Relaxed structures: CaZnPH

Films of CaZnPH with (11-20) faces were cut to different thicknesses. Each has the bulk's composition, and bare surfaces. Indices refer to the conventional cell of the ordered crystal (P63mc). The in-plane lattice was held at the bulk's, and all atoms relaxed.

CaZnPH (P63mc), relaxed in HSE06:
{"group": "P6_3mc", "cell": {"a": 4.024, "c": 9.604}, "sites": [["Ca", "2b", "1/3", "2/3", 0.0009], ["H", "2a", 0, 0, 0.0684], ["P", "2b", "1/3", "2/3", 0.3148], ["Zn", "2a", 0, 0, 0.2465]]}

CaZnPH (P63mc), relaxed in r2SCAN+rVV10:
{"group": "P6_3mc", "cell": {"a": 3.987, "c": 9.537}, "sites": [["Ca", "2b", "1/3", "2/3", 0.0011], ["H", "2a", 0, 0, 0.0693], ["P", "2b", "1/3", "2/3", 0.3143], ["Zn", "2a", 0, 0, 0.2459]]}

The (11-20) surface of CaZnPH (P63mc), 4.0 Å film, relaxed in HSE06:
16
Lattice="9.6047 0 0 0 6.9704 0 0 0 14.986" pbc="T T F"
P 6.555 1.027 6.432
H 8.919 3.347 6.434
H 4.117 3.623 6.434
P 1.752 5.943 6.432
Ca 9.56 1.114 6.683
Ca 4.758 5.857 6.683
Zn 7.327 3.15 6.875
Zn 2.524 3.821 6.875
Zn 2.524 0.335 8.111
Zn 7.327 6.635 8.111
Ca 4.758 2.371 8.304
Ca 9.56 4.599 8.304
H 4.117 0.138 8.552
P 1.752 2.458 8.554
P 6.555 4.513 8.554
H 8.919 6.832 8.552

The (11-20) surface of CaZnPH (P63mc), 4.0 Å film, relaxed in PBEsol:
16
Lattice="9.4364 0 0 0 6.8795 0 0 0 14.986" pbc="T T F"
P 6.422 1.041 6.42
P 1.703 5.839 6.42
H 8.77 3.348 6.456
H 4.052 3.531 6.456
Ca 9.398 1.118 6.662
Ca 4.68 5.761 6.662
Zn 7.205 3.123 6.918
Zn 2.486 3.756 6.918
Zn 2.486 0.317 8.068
Zn 7.205 6.563 8.068
Ca 4.68 2.321 8.324
Ca 9.398 4.558 8.324
H 4.052 0.091 8.53
H 8.77 6.788 8.53
P 1.703 2.399 8.566
P 6.422 4.481 8.566

The (11-20) surface of CaZnPH (P63mc), 4.0 Å film, relaxed in r2SCAN:
16
Lattice="9.5835 0 0 0 6.9283 0 0 0 14.986" pbc="T T F"
P 6.54 1.036 6.429
P 1.748 5.893 6.429
H 8.882 3.347 6.455
H 4.09 3.582 6.455
Ca 9.547 1.119 6.666
Ca 4.755 5.81 6.666
Zn 7.321 3.127 6.917
Zn 2.529 3.802 6.917
Zn 2.529 0.338 8.069
Zn 7.321 6.591 8.069
Ca 4.755 2.346 8.32
Ca 9.547 4.583 8.32
H 4.09 0.118 8.531
H 8.882 6.811 8.531
P 1.748 2.429 8.557
P 6.54 4.5 8.557

The (11-20) surface of CaZnPH (P63mc), 4.0 Å film, relaxed in r2SCAN+rVV10:
16
Lattice="9.5374 0 0 0 6.9065 0 0 0 14.986" pbc="T T F"
P 6.505 1.038 6.423
P 1.737 5.868 6.423
H 8.844 3.352 6.452
H 4.075 3.555 6.452
Ca 9.501 1.121 6.657
Ca 4.732 5.785 6.657
Zn 7.284 3.128 6.916
Zn 2.516 3.779 6.916
Zn 2.516 0.326 8.07
Zn 7.284 6.581 8.07
Ca 4.732 2.332 8.329
Ca 9.501 4.574 8.329
H 4.075 0.102 8.534
H 8.844 6.805 8.534
P 1.737 2.415 8.563
P 6.505 4.491 8.563

The (11-20) surface of CaZnPH (P63mc), 6.0 Å film, relaxed in HSE06:
24
Lattice="9.6047 0 0 0 6.9704 0 0 0 16.9721" pbc="T T F"
P 6.62 1.019 6.359
P 1.817 5.951 6.359
Ca 9.515 1.036 6.519
H 8.927 3.379 6.546
H 4.124 3.592 6.546
Ca 4.713 5.935 6.519
Zn 7.326 3.129 6.877
Zn 2.523 3.842 6.877
H 4.156 0.005 8.486
Zn 7.207 0.076 8.486
Ca 4.812 2.234 8.486
P 1.727 2.299 8.486
Ca 0.009 4.737 8.486
P 6.529 4.671 8.486
Zn 2.404 6.894 8.486
H 8.959 6.966 8.486
Zn 7.326 3.129 10.095
Zn 2.523 3.842 10.095
H 8.927 3.379 10.426
H 4.124 3.592 10.426
Ca 9.515 1.036 10.453
Ca 4.713 5.935 10.453
P 6.62 1.019 10.613
P 1.817 5.951 10.613

The (11-20) surface of CaZnPH (P63mc), 6.0 Å film, relaxed in PBEsol:
24
Lattice="9.4364 0 0 0 6.8795 0 0 0 16.9721" pbc="T T F"
P 6.495 1.017 6.377
P 1.777 5.862 6.377
Ca 9.355 1.044 6.53
Ca 4.637 5.835 6.53
H 8.776 3.373 6.561
H 4.057 3.506 6.561
Zn 7.203 3.094 6.926
Zn 2.485 3.785 6.926
H 8.805 0.016 8.486
Zn 7.083 0.092 8.486
P 1.678 2.247 8.486
Ca 4.722 2.195 8.486
P 6.396 4.633 8.486
Ca 0.004 4.684 8.486
Zn 2.365 6.787 8.486
H 4.086 6.863 8.486
Zn 7.203 3.094 10.046
Zn 2.485 3.785 10.046
Ca 9.355 1.044 10.442
H 8.776 3.373 10.411
H 4.057 3.506 10.411
Ca 4.637 5.835 10.442
P 6.495 1.017 10.595
P 1.777 5.862 10.595

The (11-20) surface of CaZnPH (P63mc), 6.0 Å film, relaxed in r2SCAN:
24
Lattice="9.5835 0 0 0 6.9283 0 0 0 16.9721" pbc="T T F"
P 6.609 1.02 6.376
P 1.818 5.909 6.376
Ca 9.503 1.044 6.518
Ca 4.712 5.885 6.518
H 8.888 3.379 6.551
H 4.096 3.55 6.551
Zn 7.317 3.107 6.907
Zn 2.525 3.821 6.907
H 8.923 0.007 8.486
Zn 7.201 0.075 8.486
Ca 4.802 2.215 8.486
P 1.725 2.283 8.486
P 6.517 4.646 8.486
Ca 0.01 4.713 8.486
Zn 2.409 6.853 8.486
H 4.132 6.921 8.486
Zn 7.317 3.107 10.065
Zn 2.525 3.821 10.065
H 8.888 3.379 10.422
H 4.096 3.55 10.422
Ca 9.503 1.044 10.454
Ca 4.712 5.885 10.454
P 6.609 1.02 10.597
P 1.818 5.909 10.597

The (11-20) surface of CaZnPH (P63mc), 6.0 Å film, relaxed in r2SCAN+rVV10:
24
Lattice="9.5374 0 0 0 6.9065 0 0 0 16.9721" pbc="T T F"
P 6.573 1.021 6.376
P 1.804 5.885 6.376
Ca 9.459 1.046 6.515
H 8.85 3.38 6.547
H 4.081 3.527 6.547
Ca 4.691 5.86 6.515
Zn 7.282 3.105 6.909
Zn 2.513 3.801 6.909
H 8.885 0.014 8.486
Zn 7.167 0.082 8.486
Ca 4.776 2.205 8.486
P 1.712 2.27 8.486
P 6.48 4.637 8.486
Ca 0.007 4.702 8.486
Zn 2.398 6.824 8.486
H 4.116 6.892 8.486
Zn 7.282 3.105 10.063
Zn 2.513 3.801 10.063
H 8.85 3.38 10.425
H 4.081 3.527 10.425
Ca 9.459 1.046 10.457
Ca 4.691 5.86 10.457
P 6.573 1.021 10.596
P 1.804 5.885 10.596

The (11-20) surface of CaZnPH (P63mc), 7.9 Å film, relaxed in HSE06:
32
Lattice="9.6047 0 0 0 6.9704 0 0 0 18.9581" pbc="T T F"
P 6.61 1.027 6.389
P 1.807 5.944 6.389
H 8.941 3.354 6.497
H 4.138 3.616 6.497
Ca 9.522 1.038 6.557
Ca 4.72 5.933 6.557
Zn 7.341 3.138 6.86
Zn 2.539 3.833 6.86
P 1.744 2.315 8.438
Ca 4.799 2.27 8.392
P 6.546 4.655 8.438
Ca 9.601 4.7 8.392
Zn 7.219 0.024 8.471
Zn 2.417 6.947 8.471
H 8.942 0.006 8.554
H 4.14 6.965 8.554
H 4.14 3.479 10.404
H 8.942 3.491 10.404
P 6.546 1.17 10.52
Zn 2.417 3.462 10.487
Zn 7.219 3.509 10.487
P 1.744 5.8 10.52
Ca 9.601 1.215 10.566
Ca 4.799 5.756 10.566
Zn 2.539 0.348 12.098
Zn 7.341 6.623 12.098
Ca 4.72 2.447 12.402
Ca 9.522 4.523 12.402
H 4.138 0.131 12.462
H 8.941 6.839 12.462
P 1.807 2.459 12.569
P 6.61 4.512 12.569

The (11-20) surface of CaZnPH (P63mc), 7.9 Å film, relaxed in PBEsol:
32
Lattice="9.4364 0 0 0 6.8795 0 0 0 18.9581" pbc="T T F"
P 6.486 1.022 6.418
P 1.768 5.858 6.418
H 8.791 3.343 6.519
H 4.073 3.536 6.519
Ca 9.361 1.041 6.579
Ca 4.643 5.838 6.579
Zn 7.219 3.102 6.915
Zn 2.501 3.778 6.915
Ca 4.708 2.237 8.409
Ca 9.427 4.642 8.409
Zn 7.094 0.03 8.481
P 1.701 2.275 8.461
P 6.42 4.605 8.461
Zn 2.376 6.85 8.481
H 8.791 0.017 8.558
H 4.072 6.862 8.558
H 4.072 3.423 10.4
H 8.791 3.457 10.4
P 6.42 1.165 10.497
Ca 9.427 1.203 10.549
Zn 2.376 3.41 10.477
Zn 7.094 3.469 10.477
P 1.701 5.714 10.497
Ca 4.708 5.677 10.549
Zn 2.501 0.338 12.043
Zn 7.219 6.542 12.043
H 4.073 0.097 12.439
Ca 4.643 2.399 12.379
Ca 9.361 4.481 12.379
H 8.791 6.783 12.439
P 1.768 2.418 12.54
P 6.486 4.462 12.54

The (11-20) surface of CaZnPH (P63mc), 7.9 Å film, relaxed in r2SCAN:
32
Lattice="9.5835 0 0 0 6.9283 0 0 0 18.9581" pbc="T T F"
P 6.6 1.027 6.408
P 1.808 5.901 6.408
H 8.902 3.35 6.51
H 4.111 3.579 6.51
Ca 9.511 1.044 6.56
Ca 4.719 5.884 6.56
Zn 7.331 3.116 6.898
Zn 2.54 3.812 6.898
Ca 4.788 2.254 8.398
Ca 9.58 4.674 8.398
Zn 7.211 0.021 8.471
P 1.746 2.301 8.452
P 6.537 4.627 8.452
Zn 2.419 6.907 8.471
H 8.907 0.012 8.551
H 4.115 6.917 8.551
H 4.115 3.452 10.407
H 8.907 3.476 10.407
P 6.537 1.163 10.506
Zn 2.419 3.443 10.487
Zn 7.211 3.485 10.487
P 1.746 5.765 10.506
Ca 9.58 1.21 10.56
Ca 4.788 5.719 10.56
Zn 2.54 0.348 12.061
Zn 7.331 6.58 12.061
H 4.111 0.114 12.448
Ca 4.719 2.42 12.399
Ca 9.511 4.508 12.399
H 8.902 6.814 12.448
P 1.808 2.437 12.551
P 6.6 4.492 12.551

The (11-20) surface of CaZnPH (P63mc), 7.9 Å film, relaxed in r2SCAN+rVV10:
32
Lattice="9.5374 0 0 0 6.9065 0 0 0 18.9581" pbc="T T F"
P 6.565 1.027 6.41
P 1.796 5.879 6.41
H 8.864 3.351 6.508
H 4.096 3.556 6.508
Ca 9.466 1.046 6.558
Ca 4.697 5.861 6.558
Zn 7.296 3.113 6.9
Zn 2.528 3.794 6.9
Ca 4.761 2.246 8.403
Ca 9.53 4.661 8.403
Zn 7.176 0.025 8.473
P 1.733 2.291 8.456
P 6.502 4.616 8.456
Zn 2.408 6.881 8.473
H 8.87 0.016 8.552
H 4.101 6.89 8.552
H 4.101 3.437 10.406
H 8.87 3.469 10.406
P 6.502 1.163 10.502
Zn 2.408 3.428 10.485
Zn 7.176 3.479 10.485
P 1.733 5.744 10.502
Ca 9.53 1.207 10.555
Ca 4.761 5.699 10.555
Zn 2.528 0.34 12.058
Zn 7.296 6.566 12.058
Ca 4.697 2.408 12.4
Ca 9.466 4.499 12.4
H 4.096 0.103 12.451
P 1.796 2.426 12.549
P 6.565 4.48 12.549
H 8.864 6.804 12.451

The (11-20) surface of CaZnPH (P63mc), 9.9 Å film, relaxed in HSE06:
40
Lattice="9.6047 0 0 0 6.9704 0 0 0 20.9442" pbc="T T F"
P 6.614 1.031 6.347
P 1.812 5.939 6.347
Ca 9.527 1.035 6.515
H 8.944 3.357 6.509
H 4.142 3.614 6.509
Ca 4.724 5.935 6.515
Zn 7.344 3.13 6.865
Zn 2.542 3.84 6.865
Zn 7.221 0.033 8.432
P 1.744 2.311 8.444
Ca 4.807 2.269 8.407
Ca 0.004 4.701 8.407
P 6.546 4.66 8.444
Zn 2.419 6.938 8.432
H 4.148 0.006 8.493
H 8.95 6.964 8.493
P 6.578 1.146 10.472
Ca 9.57 1.165 10.472
Zn 2.417 3.496 10.472
H 4.121 3.459 10.472
Zn 7.219 3.474 10.472
H 8.924 3.512 10.472
P 1.776 5.824 10.472
Ca 4.768 5.805 10.472
H 4.148 0.006 12.451
Zn 7.221 0.033 12.513
P 1.744 2.311 12.5
Ca 4.807 2.269 12.537
Ca 0.004 4.701 12.537
P 6.546 4.66 12.5
Zn 2.419 6.938 12.513
H 8.95 6.964 12.451
Zn 7.344 3.13 14.079
Zn 2.542 3.84 14.079
Ca 9.527 1.035 14.429
H 8.944 3.357 14.435
H 4.142 3.614 14.435
Ca 4.724 5.935 14.429
P 6.614 1.031 14.597
P 1.812 5.939 14.597

The (11-20) surface of CaZnPH (P63mc), 9.9 Å film, relaxed in PBEsol:
40
Lattice="9.4364 0 0 0 6.8795 0 0 0 20.9442" pbc="T T F"
P 6.491 1.026 6.39
P 1.773 5.853 6.39
H 8.796 3.347 6.539
H 4.078 3.533 6.539
Ca 9.367 1.04 6.551
Ca 4.649 5.839 6.551
Zn 7.224 3.094 6.93
Zn 2.506 3.785 6.93
Ca 4.718 2.237 8.435
Ca 0 4.642 8.435
Zn 7.096 0.039 8.455
H 8.798 0.003 8.508
P 1.703 2.27 8.476
P 6.421 4.609 8.476
Zn 2.378 6.84 8.455
H 4.08 6.876 8.508
P 6.454 1.133 10.472
Ca 9.392 1.15 10.472
Zn 2.372 3.449 10.472
H 4.054 3.407 10.472
Zn 7.09 3.431 10.472
H 8.773 3.473 10.472
P 1.736 5.747 10.472
Ca 4.674 5.729 10.472
H 8.798 0.003 12.436
H 4.08 6.876 12.436
Zn 7.096 0.039 12.489
Ca 4.718 2.237 12.509
P 1.703 2.27 12.468
Ca 0 4.642 12.509
P 6.421 4.609 12.468
Zn 2.378 6.84 12.489
Zn 7.224 3.094 14.014
Zn 2.506 3.785 14.014
Ca 9.367 1.04 14.393
H 8.796 3.347 14.405
H 4.078 3.533 14.405
Ca 4.649 5.839 14.393
P 6.491 1.026 14.554
P 1.773 5.853 14.554

The (11-20) surface of CaZnPH (P63mc), 9.9 Å film, relaxed in r2SCAN:
40
Lattice="9.5835 0 0 0 6.9283 0 0 0 20.9442" pbc="T T F"
P 6.605 1.032 6.375
P 1.813 5.897 6.375
Ca 9.515 1.041 6.525
H 8.906 3.352 6.526
H 4.115 3.576 6.526
Ca 4.724 5.887 6.525
Zn 7.336 3.109 6.906
Zn 2.544 3.819 6.906
Zn 7.213 0.032 8.443
Ca 4.797 2.253 8.417
Ca 0.005 4.675 8.417
Zn 2.421 6.896 8.443
H 4.124 0.001 8.498
P 1.746 2.296 8.46
P 6.538 4.633 8.46
H 8.916 6.928 8.498
P 6.57 1.138 10.472
Ca 9.548 1.159 10.472
H 4.097 3.435 10.472
Zn 7.208 3.45 10.472
Zn 2.416 3.478 10.472
H 8.888 3.493 10.472
P 1.778 5.79 10.472
Ca 4.757 5.77 10.472
H 4.124 0.001 12.446
H 8.916 6.928 12.446
Zn 7.213 0.032 12.501
P 1.746 2.296 12.484
Ca 4.797 2.253 12.527
P 6.538 4.633 12.484
Ca 0.005 4.675 12.527
Zn 2.421 6.896 12.501
Zn 7.336 3.109 14.038
Zn 2.544 3.819 14.038
Ca 9.515 1.041 14.419
H 8.906 3.352 14.419
H 4.115 3.576 14.419
Ca 4.724 5.887 14.419
P 6.605 1.032 14.569
P 1.813 5.897 14.569

The (11-20) surface of CaZnPH (P63mc), 9.9 Å film, relaxed in r2SCAN+rVV10:
40
Lattice="9.5374 0 0 0 6.9065 0 0 0 20.9442" pbc="T T F"
P 6.569 1.031 6.38
P 1.801 5.875 6.38
Ca 9.471 1.044 6.527
H 8.869 3.353 6.525
H 4.1 3.553 6.525
Ca 4.703 5.863 6.527
Zn 7.301 3.106 6.911
Zn 2.532 3.801 6.911
Zn 7.178 0.036 8.448
Ca 4.77 2.245 8.424
Ca 0.002 4.661 8.424
Zn 2.409 6.871 8.448
H 8.878 0.003 8.501
P 1.734 2.286 8.467
P 6.503 4.621 8.467
H 4.109 6.903 8.501
P 6.534 1.136 10.472
Ca 9.499 1.154 10.472
H 4.083 3.423 10.472
Zn 7.173 3.441 10.472
Zn 2.405 3.465 10.472
H 8.852 3.484 10.472
P 1.765 5.77 10.472
Ca 4.73 5.752 10.472
H 8.878 0.003 12.443
H 4.109 6.903 12.443
Zn 7.178 0.036 12.496
Ca 4.77 2.245 12.52
P 1.734 2.286 12.477
P 6.503 4.621 12.477
Ca 0.002 4.661 12.52
Zn 2.409 6.871 12.496
Zn 7.301 3.106 14.033
Zn 2.532 3.801 14.033
Ca 9.471 1.044 14.417
H 8.869 3.353 14.419
H 4.1 3.553 14.419
Ca 4.703 5.863 14.417
P 6.569 1.031 14.564
P 1.801 5.875 14.564
